Relaxed point defects in RbCu2TaSe2Te2 (Ama2)

Each is one defect in a periodic cell, named by the atoms that it adds and removes. Nearby atoms may have rearranged, and its site needn't be the most stable one. Unless it was free, the lattice is the bulk crystal's, which may come from another functional.

One interstitial Ta atom (Cu12Rb6Se12Ta7Te12, charge +5), loosely relaxed in r2SCAN+rVV10:
49
Lattice="-8.0594 0 5.8209 0 9.6513 -2.9104 -8.0594 0 -11.6417" pbc="T T T"
Cu -8.068 9.643 -13.076
Te -8.355 7.466 -11.626
Ta -10.072 2.019 -10.257
Cu -6.1 7.654 -10.236
Se -6.064 5.692 -8.815
Se -10.181 9.627 -8.755
Te -12.19 2.092 -8.747
Te -7.799 2.185 -8.705
Se -14.25 5.694 -8.698
Rb -10.4 5.813 -8.691
Se -14.144 9.599 -8.717
Ta -6.091 7.562 -7.352
Cu -10.049 2.03 -7.31
Ta -14.111 7.601 -7.33
Cu -8.082 9.641 -7.291
Ta -8.075 -0.001 -7.179
Se -5.962 0.041 -5.859
Rb -13.899 3.688 -5.867
Te -3.961 7.519 -5.869
Se -10.012 3.971 -5.847
Te -11.99 7.542 -5.795
Te -8.191 7.536 -5.819
Rb -5.739 3.84 -5.707
Ta -10.011 2.089 -4.413
Cu -6.046 7.672 -4.385
Cu -12.221 0.035 -4.312
Cu -3.913 0 -4.348
Te -7.9 2.085 -2.902
Te -12.145 2.158 -2.914
Se -6.14 5.703 -2.941
Rb -2.325 5.843 -2.927
Se -6.026 9.62 -2.897
Te -4.094 2.072 -2.838
Rb -9.927 5.996 -2.85
Cu -10.039 2.004 -1.468
Cu -1.911 1.98 -1.464
Ta -6.093 7.604 -1.502
Cu -4.015 9.601 -1.497
Se -10.057 3.977 -0.06
Se -10.039 0.05 0.003
Se -1.994 0.021 0.008
Rb -6.157 3.762 0.013
Se -1.837 3.923 0.007
Te -3.945 7.505 0.027
Te -8.216 7.606 0.05
Cu -8.035 0.034 1.428
Ta -10.035 2.084 1.395
Cu -6.089 7.614 1.461
Te -7.876 2.141 2.895

One interstitial Ta atom (Cu12Rb6Se12Ta7Te12, charge +3), loosely relaxed in r2SCAN+rVV10:
49
Lattice="-8.0594 0 5.8209 0 9.6513 -2.9104 -8.0594 0 -11.6417" pbc="T T T"
Cu -8.087 9.601 -13.043
Te -8.203 7.495 -11.534
Ta -10.085 1.995 -10.186
Cu -6.042 7.547 -10.163
Rb -10.203 5.845 -8.776
Te -7.921 2.07 -8.658
Se -14.187 5.629 -8.7
Se -5.854 5.596 -8.713
Se -14.161 9.547 -8.69
Se -5.988 9.523 -8.728
Te -12.207 2.035 -8.621
Se -10.056 9.632 -8.574
Cu -12.182 9.564 -7.351
Cu -7.936 9.572 -7.351
Cu -10.049 2.104 -7.264
Ta -14.184 7.534 -7.299
Ta -5.942 7.51 -7.314
Cu -4.012 9.593 -7.29
Se -9.993 4.091 -5.864
Rb -14.368 3.649 -5.784
Te -11.959 7.407 -5.785
Te -8.147 7.418 -5.791
Ta -10.062 9.593 -5.756
Rb -6.003 3.656 -5.723
Te -3.871 7.532 -5.736
Ta -10.065 2.171 -4.457
Cu -6.012 7.606 -4.332
Se -10.072 9.642 -2.959
Te -12.212 1.967 -2.862
Se -6.114 5.62 -2.91
Se -6.023 9.562 -2.881
Te -7.951 1.973 -2.813
Te -4.157 1.999 -2.846
Rb -9.963 5.937 -2.765
Rb -1.982 5.942 -2.806
Se -2.017 9.622 -2.836
Ta -6.075 7.539 -1.479
Cu -8.041 9.637 -1.509
Cu -2.005 1.905 -1.429
Cu -10.108 2.127 -1.372
Cu -4.034 9.594 -1.429
Se -2.03 3.884 -0.009
Te -3.932 7.469 0.036
Rb -5.823 3.703 0.086
Se -10.199 3.993 0.062
Te -8.199 7.584 0.064
Ta -10.109 2.032 1.438
Cu -6.054 7.59 1.481
Te -7.963 2.079 2.896

One interstitial Ta atom (Cu12Rb6Se12Ta7Te12, charge +4, atomic moments summing to 0.7 μB), loosely relaxed in r2SCAN+rVV10:
49
Lattice="-8.0594 0 5.8209 0 9.6513 -2.9104 -8.0594 0 -11.6417" pbc="T T T"
Cu -8.046 9.642 -13.056
Te -8.201 7.533 -11.547
Ta -10.079 2.009 -10.194
Cu -6.051 7.569 -10.167
Rb -10.23 5.802 -8.766
Te -7.916 2.108 -8.665
Se -5.852 5.615 -8.733
Se -14.199 5.654 -8.704
Se -6.034 9.536 -8.721
Se -14.111 9.567 -8.689
Te -12.212 2.031 -8.638
Cu -8.033 9.542 -7.358
Cu -10.057 2.069 -7.275
Ta -5.942 7.52 -7.326
Ta -14.188 7.555 -7.306
Cu -12.11 9.55 -7.341
Cu -4.042 9.624 -7.301
Se -10.073 0.004 -5.782
Rb -14.41 3.673 -5.799
Se -10.016 4.001 -5.787
Te -11.947 7.388 -5.783
Te -8.159 7.394 -5.789
Te -3.877 7.56 -5.756
Rb -5.96 3.66 -5.727
Ta -10.065 9.465 -5.579
Ta -10.055 2.077 -4.429
Cu -6.008 7.62 -4.334
Se -10.066 9.642 -2.952
Te -12.213 1.939 -2.855
Se -6.134 5.631 -2.925
Se -6.016 9.575 -2.888
Te -7.924 1.917 -2.807
Te -4.156 2.01 -2.838
Rb -2.019 5.957 -2.809
Se -1.988 9.634 -2.839
Rb -9.912 5.9 -2.743
Ta -6.082 7.549 -1.485
Cu -8.022 9.65 -1.501
Cu -2 1.915 -1.431
Cu -10.092 2.134 -1.394
Cu -4.016 9.587 -1.449
Se -2.047 3.893 -0.019
Te -3.941 7.468 0.027
Rb -5.825 3.724 0.092
Se -10.194 3.993 0.055
Te -8.201 7.617 0.076
Ta -10.106 2.049 1.446
Cu -6.049 7.614 1.48
Te -7.964 2.093 2.896

One interstitial Ta atom (Cu12Rb6Se12Ta7Te12, charge +2, atomic moments summing to 0.7 μB), loosely relaxed in r2SCAN+rVV10:
49
Lattice="-8.0594 0 5.8209 0 9.6513 -2.9104 -8.0594 0 -11.6417" pbc="T T T"
Cu -8.093 9.594 -13.045
Te -8.209 7.493 -11.531
Ta -10.087 1.995 -10.181
Cu -6.034 7.543 -10.173
Rb -10.198 5.873 -8.755
Te -7.931 2.062 -8.664
Se -14.186 5.625 -8.698
Se -5.852 5.592 -8.712
Se -14.163 9.543 -8.684
Se -5.978 9.52 -8.731
Te -12.21 2.03 -8.618
Se -10.056 9.613 -8.569
Cu -7.918 9.594 -7.352
Cu -10.05 2.062 -7.25
Ta -14.17 7.535 -7.283
Ta -5.951 7.513 -7.313
Cu -12.182 9.576 -7.345
Cu -4.011 9.592 -7.282
Se -10.013 4.074 -5.881
Rb -14.333 3.644 -5.762
Te -11.957 7.422 -5.797
Te -8.161 7.388 -5.821
Rb -6.015 3.643 -5.731
Te -3.878 7.524 -5.737
Ta -10.031 9.594 -5.724
Ta -10.07 2.154 -4.445
Cu -6.032 7.605 -4.348
Te -12.21 1.978 -2.854
Te -7.924 2.034 -2.855
Se -6.107 5.623 -2.916
Se -10.088 9.646 -2.941
Se -6.036 9.557 -2.883
Te -4.152 2.009 -2.85
Rb -9.991 5.93 -2.79
Rb -1.971 5.941 -2.799
Se -2.023 9.627 -2.84
Ta -6.074 7.537 -1.483
Cu -8.054 9.628 -1.506
Cu -2.006 1.916 -1.426
Cu -10.078 2.164 -1.382
Cu -4.041 9.596 -1.436
Se -2.029 3.891 0.004
Te -3.937 7.473 0.038
Rb -5.857 3.692 0.08
Se -10.18 4.01 0.08
Te -8.195 7.56 0.055
Ta -10.101 2.04 1.431
Cu -6.059 7.585 1.483
Te -7.958 2.074 2.902

Se in place of one Rb atom (Cu12Rb5Se13Ta6Te12, charge +1), loosely relaxed in r2SCAN+rVV10:
48
Lattice="-8.0594 0 5.8209 0 9.6513 -2.9104 -8.0594 0 -11.6417" pbc="T T T"
Cu -8.062 9.645 -13.163
Te -8.162 7.564 -11.647
Ta -10.144 2.04 -10.213
Cu -6.064 7.684 -10.147
Te -7.941 2.125 -8.78
Se -5.985 5.688 -8.754
Rb -9.644 5.898 -8.754
Se -14.103 9.468 -8.677
Se -6.08 9.613 -8.669
Te -12.247 1.957 -8.61
Se -12.842 5.111 -7.477
Cu -10.045 2.06 -7.289
Ta -14.056 7.447 -7.272
Ta -6.062 7.574 -7.291
Cu -8.089 9.639 -7.274
Cu -4.035 9.63 -7.309
Se -10.041 0.075 -5.846
Rb -6.064 3.696 -5.793
Se -10.072 4.026 -5.838
Te -8.211 7.541 -5.761
Te -3.934 7.555 -5.762
Te -11.969 7.833 -5.645
Cu -12.051 0.008 -4.48
Ta -10.085 2.089 -4.436
Cu -6.069 7.601 -4.335
Te -12.247 2.045 -2.937
Te -7.981 2.1 -2.878
Te -4.192 2.072 -2.901
Se -6.049 5.635 -2.887
Se -6.064 9.554 -2.855
Rb -10.132 5.934 -2.848
Rb -2.222 5.903 -2.832
Cu -10.13 1.993 -1.456
Ta -6.069 7.542 -1.462
Cu -4.05 9.585 -1.468
Cu -2.088 2.032 -1.427
Se -10.071 0.033 0.037
Se -2.044 0.035 0.018
Rb -6.005 3.561 0.02
Se -10.098 3.956 -0.005
Se -2.228 3.965 0.032
Te -8.231 7.535 0.03
Te -3.933 7.528 0.1
Ta -10.084 2.052 1.433
Cu -6.106 7.573 1.449
Cu -8.069 0.013 1.474
Se -6.632 5.602 2.717
Te -7.969 2.088 3.008

Se in place of one Rb atom (Cu12Rb5Se13Ta6Te12, charge -1), loosely relaxed in r2SCAN+rVV10:
48
Lattice="-8.0594 0 5.8209 0 9.6513 -2.9104 -8.0594 0 -11.6417" pbc="T T T"
Cu -8.056 9.489 -13.2
Te -8.117 7.39 -11.626
Ta -10.04 2.243 -10.364
Se -7.97 3.691 -10.159
Cu -5.959 7.595 -10.208
Se -13.986 5.647 -8.782
Se -5.988 9.58 -8.764
Te -12.119 2.163 -8.692
Se -5.632 5.703 -8.723
Rb -10.278 5.942 -8.743
Se -14.082 9.571 -8.728
Te -7.796 1.676 -8.563
Cu -9.972 1.963 -7.319
Ta -14.028 7.54 -7.345
Ta -5.898 7.597 -7.327
Cu -8.01 9.595 -7.349
Se -9.851 3.962 -5.894
Te -8.088 7.464 -5.871
Se -10.04 0.027 -5.824
Rb -6.135 3.749 -5.832
Te -11.893 7.599 -5.829
Te -3.807 7.662 -5.749
Cu -3.947 0.007 -4.495
Ta -10 2.067 -4.456
Cu -12.075 0.031 -4.42
Cu -5.988 7.694 -4.381
Te -4.176 2.136 -3.08
Te -12.161 2.191 -2.996
Te -7.874 2.04 -2.915
Se -5.932 5.71 -2.938
Rb -10.053 5.985 -2.922
Rb -1.865 5.953 -2.892
Cu -2.115 2.061 -1.571
Cu -10.048 2.021 -1.528
Ta -5.966 7.634 -1.519
Se -2.746 3.977 -0.246
Se -10.001 4.01 -0.088
Se -6.001 0.006 0.013
Se -9.988 0.066 -0.047
Se -1.982 0.137 -0.037
Rb -6.2 3.671 0.029
Te -8.108 7.56 -0.007
Te -3.832 7.645 -0.013
Ta -10.023 2.092 1.34
Cu -8.012 0.05 1.436
Cu -3.957 0.083 1.414
Cu -5.969 7.631 1.435
Te -7.943 2.159 2.964

Se in place of one Rb atom (Cu12Rb5Se13Ta6Te12, charge -3), loosely relaxed in r2SCAN+rVV10:
48
Lattice="-8.0594 0 5.8209 0 9.6513 -2.9104 -8.0594 0 -11.6417" pbc="T T T"
Te -8.148 7.763 -11.539
Ta -10.233 2.151 -10.268
Cu -8.205 0.185 -10.171
Cu -5.971 7.629 -10.133
Se -13.571 5.533 -9.236
Te -8.011 2.403 -8.894
Rb -9.942 5.967 -8.816
Se -5.986 9.622 -8.729
Te -12.269 2.051 -8.609
Se -5.801 5.684 -8.624
Se -14.192 9.148 -8.398
Cu -8.051 9.614 -7.393
Cu -10.023 2.016 -7.325
Ta -5.945 7.622 -7.287
Cu -12.086 9.49 -7.283
Ta -13.992 6.702 -7.122
Se -14.583 4.661 -6.043
Se -10.079 0.015 -5.86
Te -8.152 7.508 -5.867
Rb -6.267 3.662 -5.826
Se -9.996 3.948 -5.815
Te -11.826 7.424 -5.737
Te -3.847 7.652 -5.689
Cu -3.998 0.035 -4.397
Ta -10.108 2.006 -4.443
Cu -6.064 7.675 -4.386
Te -12.274 2.03 -2.982
Te -4.205 2.193 -3.013
Te -7.972 2.023 -2.903
Se -6.181 5.693 -2.95
Rb -10.119 5.968 -2.873
Rb -1.317 5.853 -2.752
Cu -10.154 2.026 -1.509
Cu -2.122 2.1 -1.499
Ta -6.07 7.632 -1.539
Rb -6.064 3.548 -0.091
Se -10.065 4.031 -0.074
Se -2.469 4.042 -0.064
Te -3.883 7.606 -0.145
Se -6.107 0.004 -0.031
Se -10.068 0.093 0.004
Se -2.063 0.137 -0.031
Te -8.162 7.652 0.04
Cu -8.068 0.093 1.443
Cu -4.081 0.067 1.362
Ta -10.072 2.128 1.373
Cu -5.966 7.66 1.388
Te -7.978 2.213 2.961

Se in place of one Rb atom (Cu12Rb5Se13Ta6Te12, charge -2, atomic moments summing to 0.6 μB), loosely relaxed in r2SCAN+rVV10:
48
Lattice="-8.0594 0 5.8209 0 9.6513 -2.9104 -8.0594 0 -11.6417" pbc="T T T"
Cu -8.067 9.473 -13.136
Te -8.106 7.342 -11.614
Se -7.989 3.913 -10.401
Ta -9.935 2.259 -10.319
Cu -5.956 7.578 -10.202
Se -14.042 5.659 -8.804
Rb -10.332 5.901 -8.776
Se -5.993 9.571 -8.771
Te -12.097 2.199 -8.7
Se -5.614 5.696 -8.71
Se -14.089 9.587 -8.708
Te -7.829 1.68 -8.533
Cu -9.99 1.941 -7.295
Ta -14.056 7.542 -7.338
Ta -5.879 7.593 -7.325
Cu -8.012 9.573 -7.35
Rb -6.193 3.708 -5.873
Se -9.871 3.95 -5.863
Te -8.088 7.435 -5.881
Se -10.053 0.007 -5.806
Te -11.896 7.577 -5.835
Te -3.792 7.684 -5.73
Cu -3.945 0.015 -4.507
Cu -12.08 0.026 -4.407
Ta -10.002 2.043 -4.441
Cu -5.992 7.688 -4.387
Te -4.166 2.147 -3.096
Te -12.165 2.184 -2.969
Te -7.858 2.016 -2.908
Se -5.932 5.71 -2.94
Rb -10.063 5.984 -2.924
Rb -1.829 5.923 -2.848
Cu -2.114 2.066 -1.562
Cu -10.036 2.03 -1.524
Ta -5.96 7.641 -1.525
Se -2.804 3.948 -0.242
Se -9.981 0.067 -0.054
Se -9.963 4.015 -0.077
Se -5.993 0.009 0.001
Se -1.956 0.142 -0.017
Rb -6.185 3.648 0.043
Te -8.1 7.57 -0.016
Te -3.836 7.663 -0.023
Ta -10.009 2.089 1.344
Cu -8.004 0.053 1.424
Cu -3.95 0.112 1.408
Cu -5.965 7.656 1.439
Te -7.939 2.15 2.97

Se in place of one Cu atom (Cu11Rb6Se13Ta6Te12, charge +1), loosely relaxed in r2SCAN+rVV10:
48
Lattice="-8.0594 0 5.8209 0 9.6513 -2.9104 -8.0594 0 -11.6417" pbc="T T T"
Se -8.116 9.579 -12.21
Se -9.528 3.775 -11.573
Te -8.265 7.118 -11.301
Ta -9.841 1.788 -10.26
Cu -6.026 7.555 -10.187
Te -12.083 2.143 -8.912
Se -6.021 9.553 -8.755
Se -5.87 5.596 -8.735
Rb -10.587 5.815 -8.731
Se -14.459 5.894 -8.649
Te -7.788 2.421 -8.474
Cu -8.031 9.647 -7.36
Cu -10.055 2.116 -7.319
Ta -6.047 7.545 -7.342
Ta -14.304 7.893 -7.323
Se -13.945 0.083 -5.998
Se -10.017 0.099 -5.885
Rb -13.824 3.708 -5.882
Te -8.242 7.512 -5.905
Te -12.08 7.583 -5.93
Se -10.138 4.034 -5.823
Te -3.951 7.567 -5.779
Rb -5.757 3.772 -5.713
Cu -12.046 0.013 -4.529
Cu -4.03 0.004 -4.406
Ta -10.043 2.082 -4.438
Cu -6.137 7.639 -4.405
Se -2.171 9.621 -3.122
Te -12.161 2.052 -2.907
Te -7.889 2.102 -2.945
Te -4.12 2.111 -2.873
Se -6.165 5.675 -2.948
Rb -2.117 5.882 -2.85
Rb -10.042 6.003 -2.898
Se -6.094 9.601 -2.94
Cu -4.051 9.641 -1.627
Cu -10.02 2.004 -1.491
Cu -1.953 1.959 -1.502
Ta -6.1 7.59 -1.532
Cu -8.086 9.646 -1.521
Se -10.08 3.989 -0.051
Te -3.931 7.534 -0.06
Se -10.089 0.054 -0.01
Rb -6.289 3.802 0.042
Te -8.208 7.579 0.022
Ta -10.062 2.074 1.378
Cu -6.036 7.732 1.434
Te -7.892 2.099 2.865

Se in place of one Ta atom (Cu12Rb6Se13Ta5Te12, charge +1, atomic moments summing to 1.4 μB), loosely relaxed in r2SCAN+rVV10:
48
Lattice="-8.0594 0 5.8209 0 9.6513 -2.9104 -8.0594 0 -11.6417" pbc="T T T"
Cu -8.044 9.573 -13.102
Te -8.133 7.45 -11.617
Ta -10.061 2.035 -10.234
Cu -6.017 7.578 -10.085
Se -5.928 5.398 -8.835
Te -12.2 2.078 -8.719
Te -7.926 2.05 -8.713
Se -13.93 5.644 -8.719
Rb -10.065 5.946 -8.696
Se -14.089 9.558 -8.686
Se -6.042 7.359 -7.532
Cu -10.06 2.04 -7.286
Ta -14.028 7.545 -7.291
Cu -12.075 9.648 -7.294
Se -6.095 0.096 -6.003
Rb -14.126 3.588 -5.868
Te -8.189 7.608 -5.857
Se -10.085 0.084 -5.823
Rb -6.163 3.725 -5.763
Se -10.055 4.008 -5.835
Te -11.909 7.607 -5.727
Te -3.915 7.893 -5.711
Cu -4.154 0.123 -4.583
Cu -8.026 0.048 -4.493
Ta -10.081 2.093 -4.416
Cu -6.079 7.702 -4.333
Te -12.217 2.108 -2.893
Te -7.951 2.085 -2.88
Te -4.17 2.089 -2.883
Se -6.047 5.711 -2.941
Rb -2.153 5.959 -2.864
Rb -10.06 5.961 -2.844
Se -6.082 9.612 -2.83
Cu -2.023 1.987 -1.461
Cu -10.088 2.054 -1.453
Ta -6.067 7.587 -1.454
Cu -4.018 9.622 -1.49
Cu -8.106 9.622 -1.444
Se -1.992 0.016 0.017
Se -10.083 0.083 -0.003
Se -10.088 4.009 0.007
Se -1.985 3.951 -0.013
Te -3.912 7.544 0.039
Rb -6.053 3.707 0.052
Te -8.204 7.519 0.079
Ta -10.067 2.082 1.415
Cu -6.042 7.605 1.485
Te -7.939 2.087 2.935

Se in place of one Ta atom (Cu12Rb6Se13Ta5Te12, charge +3), loosely relaxed in r2SCAN+rVV10:
48
Lattice="-8.0594 0 5.8209 0 9.6513 -2.9104 -8.0594 0 -11.6417" pbc="T T T"
Cu -8.092 9.6 -13.051
Te -8.111 7.524 -11.489
Cu -5.868 7.638 -10.264
Ta -10.115 2.046 -10.185
Se -4.991 5.821 -8.907
Te -7.934 2.098 -8.682
Se -14.151 5.609 -8.744
Rb -10.29 5.819 -8.739
Se -14.202 9.537 -8.738
Te -12.239 2.17 -8.62
Cu -12.169 9.641 -7.421
Cu -10.058 2.127 -7.267
Ta -14.123 7.534 -7.339
Cu -4.274 9.431 -7.271
Se -5.527 7.314 -7.204
Se -5.968 0.054 -6.087
Se -10.213 0.076 -5.973
Rb -5.983 3.736 -5.852
Te -11.866 7.54 -5.948
Rb -14.321 3.716 -5.74
Se -9.962 3.964 -5.656
Te -8.186 8.641 -5.644
Te -3.799 7.716 -5.368
Cu -8.002 0.142 -5.011
Ta -10.152 1.96 -4.401
Cu -6.138 8.023 -4.3
Se -6.255 5.87 -3.105
Te -12.324 1.977 -2.909
Te -4.307 1.955 -2.854
Te -7.997 1.803 -2.76
Rb -1.786 5.836 -2.817
Rb -9.711 6.045 -2.829
Se -10.206 9.624 -2.801
Se -2.074 9.649 -2.799
Ta -6.103 7.646 -1.482
Cu -10.239 1.933 -1.425
Cu -2.146 1.923 -1.441
Rb -5.892 3.802 -0.011
Se -10.283 3.918 -0.047
Se -2.064 3.912 -0.023
Te -3.908 7.446 -0.03
Te -8.2 7.621 0.118
Se -6.06 0.136 0.243
Ta -10.221 2.034 1.434
Cu -6.016 7.559 1.449
Cu -8.156 0.049 1.495
Cu -4.045 0.021 1.583
Te -8.066 2.167 2.941

Se in place of one Ta atom (Cu12Rb6Se13Ta5Te12, charge -1), loosely relaxed in r2SCAN+rVV10:
48
Lattice="-8.0594 0 5.8209 0 9.6513 -2.9104 -8.0594 0 -11.6417" pbc="T T T"
Cu -8.051 9.638 -13.125
Te -8.162 7.533 -11.616
Ta -10.076 2.059 -10.241
Cu -6.038 7.668 -10.098
Se -14.107 5.648 -8.75
Se -6.083 5.564 -8.759
Te -12.221 2.087 -8.73
Te -7.944 2.099 -8.716
Rb -9.846 5.968 -8.65
Se -14.097 9.586 -8.705
Cu -10.088 1.985 -7.289
Se -6.049 7.527 -7.295
Ta -14.097 7.561 -7.318
Cu -12.077 9.62 -7.303
Se -6.042 0.157 -5.981
Se -10.07 0.034 -5.811
Rb -14.042 3.673 -5.79
Rb -6.074 3.769 -5.783
Se -10.164 3.964 -5.845
Te -11.974 7.518 -5.794
Te -3.807 7.615 -5.752
Te -8.264 7.6 -5.727
Cu -7.973 0.01 -4.472
Cu -4.097 0.009 -4.49
Ta -10.089 2.05 -4.419
Cu -6.023 7.657 -4.382
Te -12.207 2.064 -2.874
Te -7.929 2.125 -2.941
Te -4.161 2.103 -2.914
Se -6.004 5.681 -2.914
Rb -2.099 5.934 -2.863
Se -6.042 9.603 -2.884
Rb -10.245 5.935 -2.849
Cu -10.037 2.003 -1.475
Cu -2.032 2.008 -1.465
Ta -6.041 7.588 -1.489
Cu -8.069 9.639 -1.497
Cu -4.02 9.632 -1.498
Se -2.005 0.039 0.007
Se -10.068 0.052 -0.006
Rb -6.099 3.675 0.022
Se -10.029 3.97 -0.02
Se -2.015 3.981 -0.013
Te -8.194 7.529 0.015
Te -3.906 7.549 0.047
Ta -10.068 2.055 1.403
Cu -6.062 7.633 1.46
Te -7.936 2.08 2.942

Se in place of one Ta atom (Cu12Rb6Se13Ta5Te12, charge -3), loosely relaxed in r2SCAN+rVV10:
48
Lattice="-8.0594 0 5.8209 0 9.6513 -2.9104 -8.0594 0 -11.6417" pbc="T T T"
Te -8.173 7.607 -11.646
Cu -8.073 0.026 -10.271
Ta -10.07 2.125 -10.259
Cu -6.029 7.615 -10.145
Se -6.032 5.456 -9.032
Te -12.213 2.141 -8.752
Se -14.253 5.674 -8.804
Se -14.115 9.633 -8.765
Se -6.053 9.614 -8.779
Te -7.946 2.114 -8.75
Rb -9.462 6.059 -8.58
Ta -14.15 7.599 -7.38
Cu -12.062 9.615 -7.388
Cu -10.079 1.999 -7.3
Cu -7.97 9.647 -7.317
Se -6.057 6.588 -6.703
Rb -13.971 3.637 -5.884
Se -10.135 3.985 -5.851
Te -12.017 7.5 -5.918
Se -10.019 0.047 -5.83
Rb -6.053 3.367 -5.815
Te -3.789 7.756 -5.662
Te -8.298 7.715 -5.549
Cu -4.115 0.054 -4.452
Ta -10.065 2.056 -4.431
Cu -6.009 7.723 -4.329
Te -12.193 2.019 -2.906
Te -7.926 2.156 -2.935
Te -4.15 2.165 -2.901
Se -5.927 5.705 -2.889
Rb -10.57 6.035 -2.862
Rb -2.153 5.992 -2.896
Cu -10.036 2.021 -1.477
Cu -2.016 2.111 -1.472
Ta -6.014 7.616 -1.484
Se -10.093 0.09 0.017
Se -2.022 0.117 -0.031
Rb -6.146 3.703 -0.001
Se -10.053 4.004 -0.041
Se -1.99 4.072 -0.005
Te -8.213 7.523 -0.046
Se -6.03 0.002 0.053
Te -3.897 7.598 0.078
Cu -8.077 0.007 1.406
Cu -4.003 0.02 1.417
Ta -10.078 2.095 1.402
Cu -6.104 7.663 1.416
Te -7.922 2.108 2.929

Se in place of one Ta atom (Cu12Rb6Se13Ta5Te12, charge +2, atomic moments summing to 0.8 μB), loosely relaxed in r2SCAN+rVV10:
48
Lattice="-8.0594 0 5.8209 0 9.6513 -2.9104 -8.0594 0 -11.6417" pbc="T T T"
Cu -8.026 9.607 -12.974
Te -8.135 7.453 -11.53
Ta -10.065 2.08 -10.198
Cu -5.998 7.522 -10.071
Se -5.665 5.265 -8.895
Te -12.24 2.168 -8.736
Se -14.027 5.648 -8.697
Rb -10.216 5.94 -8.704
Se -14.146 9.547 -8.659
Te -7.966 2.107 -8.638
Se -5.825 7.245 -7.686
Cu -10.134 2.076 -7.258
Ta -14.059 7.547 -7.255
Te -7.971 7.559 -6.095
Se -6.208 0.043 -6.027
Rb -14.234 3.54 -5.899
Se -10.143 0.124 -5.796
Rb -6.306 3.743 -5.763
Se -10.181 4.039 -5.817
Te -11.9 7.609 -5.741
Te -3.802 8.563 -5.491
Cu -4.184 0.092 -4.873
Cu -8.1 0.169 -4.454
Cu -12.13 0.02 -4.362
Ta -10.162 2.13 -4.392
Cu -6.021 7.796 -4.427
Se -5.663 5.767 -3.097
Te -12.3 2.127 -2.866
Rb -9.986 5.903 -2.865
Te -8.017 2.184 -2.842
Rb -1.901 6.035 -2.816
Se -6.091 9.628 -2.812
Te -4.221 1.698 -2.734
Ta -5.959 7.558 -1.52
Cu -8.113 9.491 -1.49
Cu -1.978 1.936 -1.417
Cu -10.181 2.075 -1.429
Se -10.053 0.018 -0.118
Se -1.953 3.943 -0.061
Rb -6.048 3.787 0.035
Te -8.14 7.345 -0.042
Se -1.945 0.021 0.139
Te -3.898 7.614 0.075
Se -10.363 3.912 0.185
Ta -10.112 1.907 1.44
Cu -4.037 0.04 1.466
Cu -6.06 7.599 1.482
Te -7.96 1.953 2.902

Se in place of one Ta atom (Cu12Rb6Se13Ta5Te12, charge -2, atomic moments summing to 0.7 μB), loosely relaxed in r2SCAN+rVV10:
48
Lattice="-8.0594 0 5.8209 0 9.6513 -2.9104 -8.0594 0 -11.6417" pbc="T T T"
Te -8.186 7.613 -11.643
Cu -8.066 0.038 -10.259
Ta -10.076 2.123 -10.256
Cu -6.029 7.661 -10.157
Se -6.01 5.55 -8.996
Te -7.943 2.137 -8.753
Se -14.266 5.68 -8.794
Se -14.113 9.63 -8.756
Se -6.032 9.62 -8.813
Te -12.21 2.154 -8.736
Rb -9.536 6.022 -8.615
Ta -14.151 7.599 -7.37
Cu -12.055 9.615 -7.392
Cu -10.069 2.021 -7.298
Se -6.061 6.482 -6.661
Rb -13.99 3.653 -5.864
Te -11.998 7.501 -5.913
Se -10.014 0.057 -5.842
Rb -6.035 3.315 -5.768
Se -10.122 3.989 -5.835
Te -8.241 7.747 -5.659
Te -3.862 7.754 -5.745
Cu -7.922 0.018 -4.474
Cu -4.133 0.066 -4.494
Ta -10.061 2.054 -4.427
Cu -6.023 7.73 -4.293
Te -12.198 2.022 -2.916
Te -7.931 2.133 -2.914
Te -4.15 2.145 -2.893
Se -5.938 5.712 -2.891
Rb -10.478 6.016 -2.879
Rb -2.149 6.012 -2.901
Cu -10.058 2.009 -1.475
Cu -2.018 2.077 -1.468
Ta -6.019 7.618 -1.469
Se -10.082 0.075 0.012
Se -2.026 0.101 -0.005
Rb -6.134 3.71 0.01
Se -10.083 3.991 -0.035
Se -2.011 4.052 -0.021
Te -8.216 7.528 -0.03
Se -6.03 0.009 0.071
Te -3.897 7.59 0.086
Cu -8.076 0.007 1.417
Cu -4.011 0.025 1.446
Ta -10.081 2.083 1.405
Cu -6.099 7.667 1.424
Te -7.933 2.111 2.928

Te in place of one Rb atom (Cu12Rb5Se12Ta6Te13, charge +1), loosely relaxed in r2SCAN+rVV10:
48
Lattice="-8.0594 0 5.8209 0 9.6513 -2.9104 -8.0594 0 -11.6417" pbc="T T T"
Te -8.134 7.714 -11.525
Cu -8.003 0.035 -10.417
Ta -10.137 1.949 -10.261
Te -7.663 4.731 -10.275
Cu -5.908 7.717 -10.198
Te -7.852 2.052 -8.85
Se -5.508 5.682 -8.841
Se -14.047 9.547 -8.817
Te -12.198 2.025 -8.686
Se -14.187 5.639 -8.658
Se -5.973 9.644 -8.711
Rb -10.664 5.839 -8.636
Ta -5.947 7.601 -7.364
Cu -8.023 9.604 -7.367
Cu -9.973 2.047 -7.348
Ta -14.062 7.606 -7.327
Te -8.135 7.429 -5.962
Se -10.004 0.061 -5.894
Se -9.813 3.977 -5.897
Rb -5.997 3.674 -5.801
Te -3.882 7.571 -5.789
Te -11.898 7.657 -5.847
Cu -12.041 0.049 -4.5
Ta -9.973 2.067 -4.47
Cu -3.981 0.033 -4.381
Cu -6.066 7.597 -4.407
Te -12.146 2.168 -3.016
Se -6.08 5.628 -2.969
Se -2.027 9.627 -2.951
Te -7.878 2.005 -2.895
Te -4.105 2.144 -2.888
Rb -9.892 5.925 -2.941
Rb -1.926 5.908 -2.891
Se -6.039 9.559 -2.914
Cu -10.058 1.971 -1.508
Cu -1.959 1.96 -1.485
Ta -6.05 7.533 -1.535
Cu -8.047 9.629 -1.489
Cu -4.034 9.577 -1.496
Se -10.05 3.96 -0.062
Se -10.057 0.037 0.001
Rb -6.232 3.704 0.037
Se -2.074 3.913 -0.027
Te -3.892 7.443 -0.043
Te -8.158 7.519 0.013
Ta -10.029 2.062 1.384
Cu -6.012 7.52 1.439
Te -7.893 2.082 2.927
